Relaxed structures from a DFT study of a Ge vacancy near the interface of SiO2 on Si0.75Ge0.25(001) strained to Si

They can include metastable forms and reference structures, such as a clean host or a free molecule. Learned potentials proposed many of the starting structures, and made any amorphous part.

A periodic cell (Ge19H6O69Si113, charge -2), relaxed in r2SCAN:
207
Lattice="10.8886 0 0 0 10.8886 0 0.5327 0.1803 30.2467" pbc="T T T"
O 2.817 8.19 0.148
O 8.331 2.696 0.255
Si 4.409 4.118 0.64
Si 1.661 7.096 0.612
Si 3.936 9.314 0.635
Si 1.279 1.291 0.721
Si 7.248 1.558 0.778
Si 7.456 7.376 0.772
Si 9.15 9.105 0.753
Si 9.437 3.771 0.857
Si 2.815 5.407 1.859
Si 2.814 0.027 1.977
Si 8.314 5.516 1.985
Si 0.097 8.195 1.98
Si 5.579 8.196 1.956
Si 5.677 2.762 2.06
Si 8.289 10.841 2.111
Si 0.039 2.597 2.202
Si 4.21 1.391 3.333
Si 1.502 4.061 3.338
Si 4.203 6.764 3.282
Si 6.991 4.136 3.418
Si 9.697 6.797 3.391
Si 1.467 9.542 3.365
Si 6.851 9.54 3.428
Si 9.607 1.264 3.546
Si 2.878 2.744 4.728
Si 2.863 8.157 4.679
Si 8.293 8.171 4.734
Si 8.3 2.739 4.807
Ge 0.134 5.401 4.779
Ge 5.524 5.425 4.775
Ge 5.502 10.899 4.808
Ge 0.121 10.805 4.872
Ge 1.527 1.383 6.174
Ge 6.923 1.39 6.21
Si 4.185 4.046 6.198
Si 9.657 4.044 6.202
Ge 1.526 6.819 6.16
Ge 6.942 6.818 6.17
Si 4.15 9.484 6.164
Si 9.605 9.455 6.225
Si 5.534 8.167 7.55
Si 5.545 2.724 7.605
Si 11.015 2.71 7.577
Si 2.847 5.417 7.57
Si 8.297 5.406 7.555
Si 10.995 8.133 7.58
Si 2.846 10.858 7.564
Si 8.284 10.86 7.583
Si 4.188 1.337 8.938
Si 9.643 1.357 8.934
Si 1.49 4.049 8.945
Si 6.951 4.062 8.949
Si 4.182 6.803 8.924
Si 9.638 6.761 8.93
Si 1.472 9.511 8.926
Si 6.903 9.498 8.928
Si 2.871 2.717 10.312
Si 8.321 2.716 10.331
Ge 5.537 5.412 10.315
Ge 10.97 5.372 10.347
Si 8.273 8.127 10.269
Si 2.841 8.179 10.298
Ge 5.522 10.833 10.343
Ge 10.99 10.866 10.339
Ge 1.548 1.351 11.747
Ge 6.92 1.368 11.72
Si 4.213 4.03 11.74
Ge 1.502 6.786 11.704
Ge 6.921 6.8 11.738
Si 9.588 9.459 11.67
Si 9.638 4.02 11.815
Si 4.152 9.475 11.767
Si 10.92 8.113 13.041
Si 8.235 10.787 13.047
Si 2.92 5.453 13.088
Si 5.507 8.124 13.144
Si 5.508 2.655 13.155
Si 11.1 2.717 13.169
Si 8.197 5.361 13.152
Si 2.917 10.903 13.184
Si 9.655 1.241 14.313
Si 1.457 9.426 14.342
Si 9.476 6.842 14.427
Si 1.577 4.178 14.504
Si 6.81 9.543 14.489
Si 4.027 1.581 14.616
Si 6.85 4.006 14.577
Si 4.33 6.653 14.576
Si 8.38 2.596 15.721
Ge 10.9 5.509 15.711
Si 2.832 8.099 15.695
Si 10.971 10.742 15.671
Si 8.113 8.135 15.847
Ge 5.49 0.123 15.901
Si 5.376 4.941 16.226
O 1.146 0.881 16.402
Si 3.064 3.994 16.409
Si 10.117 3.633 16.919
Si 1.647 6.579 17.02
Si 3.964 9.575 17.092
Si 9.385 9.672 17.085
Si 7.302 1.12 17.193
Si 0.995 2.142 17.409
O 2.648 5.341 17.36
Ge 6.742 6.868 17.424
O 2.478 2.82 17.474
O 5.708 4.02 17.634
O 8.363 10.835 17.643
H 3.015 10.419 17.875
H 9.699 3.991 18.291
O 1.099 7.197 18.433
O 9.994 8.964 18.443
O 6.959 1.927 18.592
Si 5.361 8.459 18.552
O 0.477 1.438 18.8
Si 6.467 3.444 18.915
O 9.586 6.433 19.226
Si 10.639 7.665 19.167
O 7.695 4.42 19.373
Si 8.001 6.033 19.381
O 6.018 9.751 19.396
O 4.713 7.519 19.764
O 5.457 3.36 20.183
Si 10.907 1.307 20.324
O 9.3 1.161 20.608
O 4.704 0.867 20.734
O 11.094 8.143 20.656
Si 5.64 10.441 20.808
O 0.677 10.823 20.927
O 7.711 6.472 20.957
O 0.492 2.651 21.068
Si 4.638 2.42 21.192
O 3.103 2.878 21.234
Si 4.529 7.752 21.347
O 7.007 10.914 21.523
O 1.568 5.005 21.625
Si 10.925 9.47 21.552
Si 8.575 0.242 21.735
O 3.013 7.332 21.737
O 4.846 9.313 21.687
Si 1.692 3.38 21.837
O 9.33 9.698 21.765
O 5.502 6.822 22.252
Si 6.996 6.224 22.377
Si 2.304 6.123 22.529
O 5.287 2.592 22.682
O 6.967 4.648 22.792
O 0.741 9.227 22.987
O 8.765 0.917 23.196
O 3.445 5.286 23.324
O 1.481 2.943 23.379
Si 6.192 3.512 23.65
O 1.314 6.739 23.647
O 7.71 7.015 23.611
H 1.978 3.375 24.08
Si 0.654 8.122 24.151
O 7.185 2.549 24.493
O 10.023 7.803 24.523
Si 8.093 1.217 24.621
O 5.292 4.259 24.782
Si 3.933 5.116 24.838
Si 8.585 7.257 24.94
O 7.199 10.824 25.12
O 4.138 6.556 25.532
O 1.39 8.684 25.462
O 2.745 4.259 25.553
O 9.306 1.506 25.66
O 8.731 5.847 25.75
O 7.953 8.392 25.923
O 5.439 8.861 25.944
Si 6.886 9.593 26.136
H 2.868 10.623 26.142
O 0.759 2.71 26.378
Si 4.566 7.666 26.631
Si 2.157 9.448 26.656
Si 10.143 2.249 26.817
Si 2.031 3.591 26.839
O 9.354 3.623 27.195
Si 8.972 5.204 27.216
O 3.243 8.373 27.25
O 3.119 2.639 27.557
O 5.287 4.181 27.631
O 6.922 10.223 27.635
O 1.621 4.789 27.831
O 5.419 6.862 27.762
O 1.089 9.943 27.771
O 10.182 6.037 27.932
O 10.316 1.163 28.018
O 5.368 1.468 27.97
O 7.604 5.367 28.055
Si 4.569 2.846 28.238
Si 6.023 5.465 28.328
Si 6.149 0.252 28.723
Si 0.573 5.537 28.805
Si 11.014 10.782 28.77
O 9.921 9.768 29.418
O 1.375 6.742 29.521
O 5.1 10.204 29.532
H 7.707 7.326 29.581
O 7.217 0.948 29.705
O 4.424 3.143 29.822
O 10.905 4.461 29.862
O 5.763 5.377 29.931
O 0.964 0.414 30.04
H 2.37 2.452 30.033

A periodic cell (Ge19H6O69Si113, charge +1, net moment 1 μB), relaxed in r2SCAN:
207
Lattice="10.8886 0 0 0 10.8886 0 0.5327 0.1803 30.2467" pbc="T T T"
O 2.809 8.205 0.157
O 8.327 2.709 0.258
Si 4.401 4.122 0.627
Si 1.654 7.107 0.593
Si 3.93 9.329 0.62
Si 1.27 1.293 0.702
Si 9.14 9.109 0.73
Si 7.244 1.57 0.763
Si 9.441 3.783 0.836
Si 7.446 7.38 0.752
Si 2.809 5.419 1.849
Si 5.574 8.206 1.939
Si 2.81 0.043 1.968
Si 8.309 5.527 1.969
Si 0.086 8.206 1.967
Si 5.671 2.772 2.055
Si 8.287 10.848 2.096
Si 0.043 2.612 2.186
Si 4.203 1.405 3.322
Si 1.495 4.076 3.319
Si 4.197 6.778 3.257
Si 1.46 9.554 3.341
Si 6.987 4.15 3.397
Si 9.69 6.807 3.373
Si 6.845 9.551 3.406
Si 9.605 1.279 3.517
Si 2.865 2.761 4.717
Si 2.859 8.17 4.661
Si 8.285 8.183 4.718
Si 8.297 2.752 4.787
Ge 0.128 5.411 4.763
Ge 5.519 5.445 4.753
Ge 0.113 10.817 4.849
Ge 5.497 10.91 4.79
Ge 1.521 6.83 6.134
Ge 6.931 6.832 6.149
Si 4.146 9.498 6.142
Ge 1.509 1.394 6.152
Ge 6.917 1.404 6.181
Si 4.174 4.076 6.168
Si 9.651 4.057 6.179
Si 9.598 9.472 6.196
Si 8.288 5.42 7.532
Si 10.99 8.144 7.548
Si 5.528 8.185 7.538
Si 2.834 10.869 7.541
Si 5.531 2.746 7.565
Si 11.001 2.72 7.567
Si 2.846 5.443 7.562
Si 8.276 10.876 7.56
Si 4.176 1.362 8.89
Si 9.624 1.364 8.92
Si 1.489 4.059 8.914
Si 6.928 4.077 8.908
Si 4.181 6.833 8.923
Si 9.633 6.779 8.892
Si 1.461 9.516 8.892
Si 6.903 9.517 8.906
Si 8.279 8.143 10.244
Si 2.87 2.725 10.287
Si 8.271 2.725 10.301
Ge 5.548 5.433 10.306
Ge 10.968 5.388 10.305
Si 2.83 8.214 10.3
Ge 5.51 10.875 10.301
Ge 10.977 10.852 10.313
Ge 1.52 1.356 11.696
Ge 6.889 1.376 11.716
Si 9.592 4.047 11.726
Si 4.2 4.056 11.706
Ge 1.489 6.797 11.671
Ge 6.932 6.838 11.72
Si 9.577 9.466 11.661
Si 4.147 9.554 11.738
Si 10.993 2.691 13.046
Si 10.924 8.104 13.033
Si 8.209 10.786 13.038
Si 8.234 5.395 13.132
Si 2.915 5.472 13.064
Si 5.51 8.19 13.088
Si 5.536 2.748 13.156
Si 2.867 10.931 13.195
Si 9.627 1.233 14.285
Si 1.509 4.087 14.318
Si 1.439 9.411 14.344
Si 4.382 6.693 14.474
Si 9.536 6.825 14.461
Si 6.835 9.516 14.492
Si 4.194 1.474 14.623
Si 6.908 4.067 14.569
Si 10.922 10.712 15.65
Si 8.361 2.579 15.717
Ge 10.956 5.35 15.721
Si 2.951 8.13 15.665
Si 3.044 3.191 15.877
Si 8.122 8.092 15.871
Ge 5.562 10.949 15.99
O 3.991 4.492 16.185
Si 5.582 5.026 16.333
O 1.075 0.864 16.384
Si 1.471 6.821 16.843
Si 10.047 3.585 16.989
Si 9.378 9.645 17.097
Si 3.966 9.588 17.156
Si 7.341 1.122 17.258
O 2.354 2.802 17.335
Si 0.886 2.076 17.446
Ge 6.774 6.909 17.52
O 5.94 3.959 17.573
O 8.39 10.823 17.654
H 2.968 10.447 17.85
H 9.623 4.025 18.326
O 1.08 7.211 18.351
O 10.014 8.947 18.435
Si 5.353 8.476 18.63
O 7.047 1.912 18.66
O 0.47 1.365 18.833
Si 6.538 3.431 18.962
O 9.612 6.429 19.248
Si 10.644 7.673 19.206
O 6.027 9.763 19.421
O 7.734 4.425 19.457
Si 8.033 6.032 19.477
O 4.687 7.52 19.79
O 5.431 3.372 20.126
Si 10.919 1.285 20.387
O 9.316 1.132 20.645
O 11.169 8.153 20.646
O 4.742 0.885 20.724
Si 5.653 10.45 20.854
O 0.512 2.664 21.043
O 7.736 6.52 21.007
O 0.716 10.818 20.981
Si 4.646 2.438 21.188
O 3.109 2.884 21.2
Si 4.51 7.756 21.392
O 1.579 5.006 21.635
Si 10.969 9.456 21.598
O 7.032 10.878 21.555
O 4.828 9.323 21.694
Si 8.602 0.201 21.78
Si 1.709 3.381 21.844
O 2.999 7.329 21.761
O 9.364 9.658 21.756
O 5.504 6.828 22.255
Si 6.999 6.245 22.43
Si 2.312 6.108 22.569
O 5.314 2.623 22.652
O 6.986 4.663 22.792
O 0.774 9.187 23.019
O 8.807 0.863 23.232
O 3.472 5.272 23.326
O 1.507 2.91 23.369
Si 6.218 3.517 23.654
O 1.327 6.71 23.691
O 7.681 7.045 23.657
H 1.982 3.332 24.092
Si 0.659 8.09 24.198
O 7.213 2.536 24.46
O 10.017 7.778 24.513
Si 8.107 1.2 24.643
O 5.315 4.251 24.786
Si 3.949 5.101 24.852
Si 8.583 7.261 24.979
O 7.195 10.82 25.127
O 2.757 4.237 25.543
O 4.146 6.543 25.542
O 1.368 8.655 25.514
O 9.304 1.498 25.689
O 8.713 5.841 25.766
O 5.453 8.847 25.936
O 7.98 8.405 25.961
Si 6.89 9.59 26.148
H 2.864 10.61 26.122
O 0.755 2.715 26.371
Si 4.576 7.663 26.633
Si 2.168 9.443 26.673
Si 10.148 2.252 26.831
Si 2.029 3.591 26.834
O 9.358 3.623 27.216
Si 8.966 5.2 27.231
O 3.262 8.375 27.262
O 3.106 2.64 27.57
O 5.272 4.191 27.639
O 6.915 10.225 27.645
O 1.622 4.802 27.814
O 5.431 6.869 27.771
O 1.121 9.953 27.805
O 10.173 6.046 27.939
O 10.337 1.176 28.041
O 5.368 1.483 27.967
O 7.605 5.355 28.083
Si 4.558 2.853 28.236
Si 6.022 5.468 28.331
Si 6.141 0.265 28.713
Si 0.575 5.547 28.786
Si 11.018 10.782 28.777
O 9.912 9.762 29.404
O 1.375 6.752 29.512
O 5.089 10.226 29.533
H 7.695 7.325 29.565
O 7.208 0.955 29.709
O 4.411 3.143 29.828
O 10.92 4.474 29.862
O 5.756 5.385 29.94
H 2.348 2.432 29.987
O 0.927 0.39 30.092

A periodic cell (Ge19H6O69Si113, charge -2), relaxed in r2SCAN:
207
Lattice="10.8886 0 0 0 10.8886 0 0.5327 0.1803 30.2467" pbc="T T T"
O 2.84 8.2 0.13
O 8.357 2.71 0.226
Si 4.42 4.121 0.631
Si 1.681 7.109 0.586
Si 3.958 9.319 0.628
Si 1.307 1.277 0.709
Si 7.275 1.571 0.747
Si 9.167 9.103 0.74
Si 9.468 3.778 0.831
Si 7.479 7.377 0.754
Si 2.83 5.418 1.831
Si 5.604 8.199 1.935
Si 2.851 0.035 1.969
Si 5.71 2.773 2.035
Si 8.351 5.522 1.959
Si 0.123 8.206 1.957
Si 8.314 10.852 2.079
Si 0.072 2.606 2.17
Si 4.227 6.765 3.249
Si 4.249 1.404 3.31
Si 1.529 4.072 3.305
Si 1.499 9.546 3.342
Si 7.033 4.141 3.386
Si 9.731 6.805 3.363
Si 6.881 9.549 3.395
Si 9.641 1.27 3.511
Si 2.899 8.159 4.649
Si 2.913 2.766 4.688
Ge 0.168 5.407 4.75
Ge 5.556 5.425 4.728
Si 8.327 8.184 4.695
Si 8.339 2.745 4.772
Ge 0.155 10.816 4.838
Ge 5.539 10.908 4.777
Ge 1.566 1.405 6.123
Ge 1.566 6.821 6.129
Ge 6.964 6.831 6.112
Si 4.188 9.492 6.126
Ge 6.966 1.396 6.175
Si 4.227 4.057 6.162
Si 9.69 4.054 6.166
Si 9.643 9.464 6.187
Si 0.177 2.729 7.53
Si 2.913 5.438 7.537
Si 8.312 5.422 7.488
Si 0.143 8.139 7.534
Si 5.583 8.187 7.51
Si 2.881 10.875 7.504
Si 8.329 10.87 7.548
Si 5.576 2.719 7.563
Si 4.241 1.303 8.899
Si 9.7 1.368 8.882
Si 1.567 4.054 8.884
Si 6.976 4.076 8.88
Si 4.239 6.841 8.899
Si 9.652 6.767 8.859
Si 1.514 9.535 8.857
Si 6.963 9.498 8.899
Si 2.93 2.692 10.248
Si 8.368 2.743 10.239
Ge 11.005 5.382 10.225
Si 8.33 8.132 10.247
Si 2.892 8.25 10.246
Ge 5.599 5.441 10.272
Ge 5.577 10.809 10.333
Ge 11.024 10.851 10.289
Ge 1.45 6.9 11.544
Ge 7.005 1.385 11.637
Si 4.242 4.046 11.645
Ge 1.589 1.329 11.68
Si 9.687 4.052 11.695
Ge 7.01 6.791 11.724
Si 9.629 9.475 11.664
Si 4.226 9.446 11.813
Si 2.782 5.468 12.831
Si 11.042 2.655 13.026
Si 5.741 2.83 13.025
Si 8.255 10.788 13.022
Si 8.366 5.389 13.117
Si 10.992 8.173 13.062
Si 5.534 7.971 13.196
Si 2.948 10.926 13.185
Si 9.706 1.203 14.314
Si 1.48 4.161 14.251
Si 4.343 1.605 14.419
Si 1.576 9.405 14.433
Si 6.95 4.212 14.544
Si 4.208 6.304 14.458
Si 9.605 6.873 14.486
Si 6.856 9.492 14.453
Si 3.564 3.743 15.225
Si 8.428 2.675 15.628
Si 2.975 7.931 15.737
Ge 11.057 5.467 15.752
Si 11.101 10.818 15.76
Ge 5.565 0.105 15.87
Si 8.22 8.221 15.893
O 1.235 1.077 16.417
Si 10.1 3.671 16.948
Si 7.321 1.229 17.098
Si 4.047 9.54 17.062
Si 9.431 9.803 17.133
Si 1.745 6.542 17.168
Ge 6.718 7.013 17.397
Si 3.402 3.975 17.52
Si 0.915 2.182 17.574
H 2.943 10.372 17.629
O 8.387 10.983 17.632
O 2.748 5.436 17.852
O 2.335 2.84 18.074
O 4.846 3.903 18.264
H 9.582 4.094 18.266
O 6.771 2.08 18.387
O 0.998 7.29 18.407
O 9.927 9.056 18.516
Si 5.476 8.588 18.622
O 11.127 1.305 18.781
Si 6.199 3.447 19.038
O 7.381 4.546 19.169
O 9.505 6.447 19.176
Si 10.533 7.701 19.175
Si 7.88 6.128 19.324
O 5.945 9.918 19.532
O 4.761 7.603 19.776
Si 10.832 1.267 20.354
O 5.722 3.117 20.548
O 9.242 1.193 20.722
O 10.976 8.123 20.689
O 0.56 2.618 20.976
O 7.723 6.368 20.973
Si 5.592 10.437 21.011
O 0.611 10.795 20.956
O 4.564 0.795 21.073
O 3.168 2.974 21.275
Si 4.551 7.7 21.366
Si 4.64 2.363 21.456
O 1.533 4.992 21.636
Si 10.857 9.45 21.595
O 3.019 7.284 21.71
O 6.958 10.962 21.698
Si 1.697 3.37 21.82
O 4.902 9.218 21.844
Si 8.534 0.274 21.86
O 9.277 9.723 21.872
O 5.484 6.688 22.221
Si 6.993 6.136 22.382
Si 2.3 6.1 22.53
O 6.978 4.57 22.849
O 5.166 2.575 22.983
O 0.726 9.204 23.002
O 8.766 0.983 23.297
O 1.45 2.892 23.345
O 3.433 5.26 23.334
O 7.674 6.971 23.61
O 1.325 6.728 23.654
Si 6.185 3.527 23.802
H 1.954 3.3 24.055
Si 0.638 8.094 24.162
O 10.001 7.762 24.495
Si 8.079 1.233 24.723
O 7.178 2.575 24.658
O 5.334 4.398 24.879
Si 3.909 5.143 24.858
Si 8.562 7.229 24.926
O 7.181 10.82 25.144
O 2.752 4.221 25.542
O 4.024 6.598 25.543
O 1.345 8.649 25.493
O 8.724 5.829 25.749
O 9.29 1.471 25.773
O 7.94 8.374 25.906
O 5.426 8.853 25.94
Si 6.876 9.572 26.14
H 2.83 10.618 26.06
O 0.753 2.708 26.394
Si 4.529 7.682 26.634
Si 2.136 9.462 26.638
Si 2.033 3.588 26.84
Si 10.148 2.26 26.881
O 9.36 3.639 27.232
Si 8.97 5.216 27.225
O 3.236 8.425 27.269
O 3.115 2.639 27.573
O 5.29 4.171 27.639
O 6.924 10.197 27.641
O 5.389 6.853 27.742
O 1.629 4.814 27.8
O 1.091 9.995 27.756
O 10.181 6.058 27.93
O 5.371 1.463 27.957
O 10.349 1.214 28.109
O 7.597 5.388 28.054
Si 4.572 2.838 28.242
Si 6.014 5.469 28.318
Si 6.162 0.254 28.712
Si 0.586 5.558 28.782
Si 11.029 10.789 28.795
O 9.93 9.759 29.401
O 1.392 6.762 29.494
O 5.117 10.219 29.533
H 7.73 7.328 29.564
O 7.241 0.964 29.674
O 4.434 3.133 29.828
O 10.938 4.471 29.839
O 5.759 5.388 29.921
H 2.369 2.402 29.969
O 0.981 0.354 30.092

A periodic cell (Ge19H6O69Si113, charge -2), relaxed in r2SCAN:
207
Lattice="10.8886 0 0 0 10.8886 0 0.5327 0.1803 30.2467" pbc="T T T"
O 2.824 8.185 0.148
O 8.337 2.691 0.252
Si 4.414 4.117 0.642
Si 1.667 7.092 0.61
Si 3.945 9.308 0.632
Si 1.287 1.28 0.72
Si 7.253 1.554 0.774
Si 7.465 7.369 0.769
Si 9.155 9.1 0.75
Si 9.446 3.765 0.85
Si 2.818 5.402 1.858
Si 2.823 0.02 1.976
Si 8.325 5.508 1.981
Si 0.102 8.189 1.977
Si 5.586 8.187 1.952
Si 5.684 2.757 2.058
Si 8.293 10.835 2.106
Si 0.046 2.589 2.195
Si 4.217 1.384 3.333
Si 1.508 4.052 3.333
Si 4.21 6.754 3.278
Si 7.002 4.127 3.414
Si 9.706 6.788 3.389
Si 1.474 9.533 3.361
Si 6.857 9.531 3.423
Si 9.615 1.255 3.539
Si 2.879 2.735 4.727
Si 2.87 8.146 4.675
Si 8.298 8.161 4.729
Si 8.309 2.728 4.802
Ge 0.143 5.388 4.778
Ge 5.531 5.411 4.767
Ge 5.508 10.888 4.804
Ge 0.125 10.794 4.865
Ge 1.528 1.37 6.17
Ge 6.932 1.377 6.205
Si 4.19 4.037 6.193
Si 9.664 4.031 6.198
Ge 1.538 6.806 6.158
Ge 6.945 6.805 6.161
Si 9.611 9.444 6.219
Si 4.157 9.472 6.16
Si 8.298 5.393 7.543
Si 5.541 8.155 7.546
Si 5.545 2.706 7.595
Si 11.019 2.696 7.577
Si 2.867 5.414 7.574
Si 10.998 8.116 7.569
Si 2.847 10.843 7.556
Si 8.287 10.845 7.581
Si 4.192 1.311 8.931
Si 9.643 1.339 8.935
Si 1.508 4.038 8.927
Si 6.946 4.049 8.931
Si 9.636 6.747 8.918
Si 4.205 6.8 8.944
Si 1.478 9.487 8.914
Si 6.91 9.476 8.927
Si 2.894 2.712 10.296
Si 8.299 2.7 10.315
Ge 5.576 5.411 10.329
Ge 10.974 5.353 10.313
Si 8.272 8.103 10.274
Si 2.844 8.172 10.31
Ge 5.515 10.799 10.34
Ge 10.991 10.826 10.324
Ge 1.548 1.337 11.694
Ge 6.895 1.347 11.707
Si 4.232 4.031 11.73
Ge 1.487 6.769 11.684
Si 9.588 9.43 11.672
Si 9.614 4.026 11.761
Ge 6.975 6.767 11.79
Si 4.168 9.444 11.805
Si 10.912 8.069 13.048
Si 8.219 10.765 13.023
Si 11.034 2.675 13.053
Si 2.898 5.433 13.059
Si 5.616 2.758 13.158
Si 8.255 5.318 13.22
Si 5.515 8.052 13.189
Si 2.876 10.895 13.17
Si 9.607 1.259 14.271
Si 1.4 9.442 14.319
Si 1.543 4.061 14.36
Si 4.216 1.462 14.55
Si 9.597 6.768 14.537
Si 6.859 9.475 14.478
Si 4.222 6.65 14.62
Si 6.777 4.166 14.673
Si 8.357 2.667 15.645
Si 10.888 10.742 15.618
Si 2.802 8.206 15.692
Si 3.192 3.205 15.84
Ge 11.133 5.426 15.813
Si 8.142 8.092 15.887
Ge 5.584 10.941 15.919
O 1.086 0.833 16.374
Si 4.576 5.102 16.579
Si 10.1 3.609 16.92
Si 7.339 1.183 17.145
Si 1.91 6.591 17.104
Si 3.971 9.627 17.115
Si 9.365 9.69 17.078
O 2.432 2.761 17.288
Si 0.939 2.097 17.377
Ge 6.658 6.943 17.435
O 3.256 5.734 17.487
O 8.384 10.895 17.662
O 5.356 4.186 17.753
H 3.048 10.562 17.817
H 9.667 3.963 18.288
O 6.836 2.065 18.441
O 10.097 8.974 18.372
O 1.155 7.108 18.468
Si 5.395 8.555 18.594
O 0.522 1.434 18.813
Si 6.324 3.554 18.864
Si 10.671 7.65 19.122
O 7.596 4.506 19.23
O 9.568 6.46 19.151
Si 7.962 6.112 19.326
O 5.99 9.873 19.438
O 4.745 7.607 19.802
O 5.484 3.378 20.241
Si 10.918 1.325 20.331
O 9.307 1.198 20.608
O 11.08 8.15 20.621
O 4.661 0.908 20.817
O 7.742 6.456 20.943
Si 5.628 10.507 20.873
O 0.666 10.834 20.936
O 0.499 2.68 21.061
Si 4.63 2.468 21.242
O 3.1 2.942 21.255
Si 4.568 7.796 21.387
Si 10.899 9.471 21.525
O 1.565 5.052 21.64
O 7.001 11.009 21.56
Si 8.581 0.278 21.737
O 9.302 9.716 21.721
Si 1.68 3.425 21.846
O 3.052 7.363 21.771
O 4.884 9.352 21.76
O 5.547 6.85 22.27
Si 7.039 6.236 22.37
Si 2.33 6.151 22.546
O 5.266 2.64 22.734
O 6.995 4.665 22.807
O 0.697 9.22 22.966
O 8.808 0.922 23.21
O 3.465 5.292 23.33
O 1.452 2.986 23.385
O 7.786 7.027 23.587
Si 6.214 3.542 23.674
O 1.35 6.766 23.674
H 1.965 3.4 24.085
Si 0.677 8.148 24.161
O 7.206 2.558 24.495
Si 8.11 1.222 24.624
O 10.069 7.807 24.606
O 5.33 4.304 24.811
Si 3.949 5.127 24.847
Si 8.611 7.261 24.948
O 7.208 10.83 25.113
O 1.45 8.768 25.423
O 4.125 6.569 25.543
O 2.768 4.252 25.554
O 9.313 1.503 25.677
O 8.727 5.846 25.755
O 7.951 8.393 25.915
O 5.439 8.869 25.945
Si 6.89 9.598 26.128
H 2.914 10.671 26.212
O 0.766 2.713 26.379
Si 4.568 7.677 26.637
Si 2.184 9.482 26.665
Si 10.152 2.252 26.826
Si 2.04 3.594 26.837
O 9.362 3.626 27.203
Si 8.973 5.206 27.22
O 3.249 8.387 27.261
O 3.119 2.64 27.567
O 5.286 4.183 27.638
O 6.928 10.228 27.628
O 1.626 4.798 27.821
O 5.423 6.866 27.764
O 1.086 9.944 27.767
O 10.182 6.04 27.937
O 10.329 1.172 28.032
O 5.37 1.469 27.972
O 7.606 5.364 28.061
Si 4.571 2.847 28.243
Si 6.024 5.468 28.331
Si 6.154 0.251 28.718
Si 0.577 5.537 28.8
Si 11.018 10.78 28.773
O 9.922 9.766 29.416
O 1.38 6.739 29.521
O 5.109 10.199 29.53
H 7.717 7.318 29.579
O 7.223 0.945 29.702
O 4.428 3.14 29.828
O 10.915 4.454 29.856
O 5.764 5.38 29.934
O 0.971 0.395 30.05
H 2.374 2.435 30.024
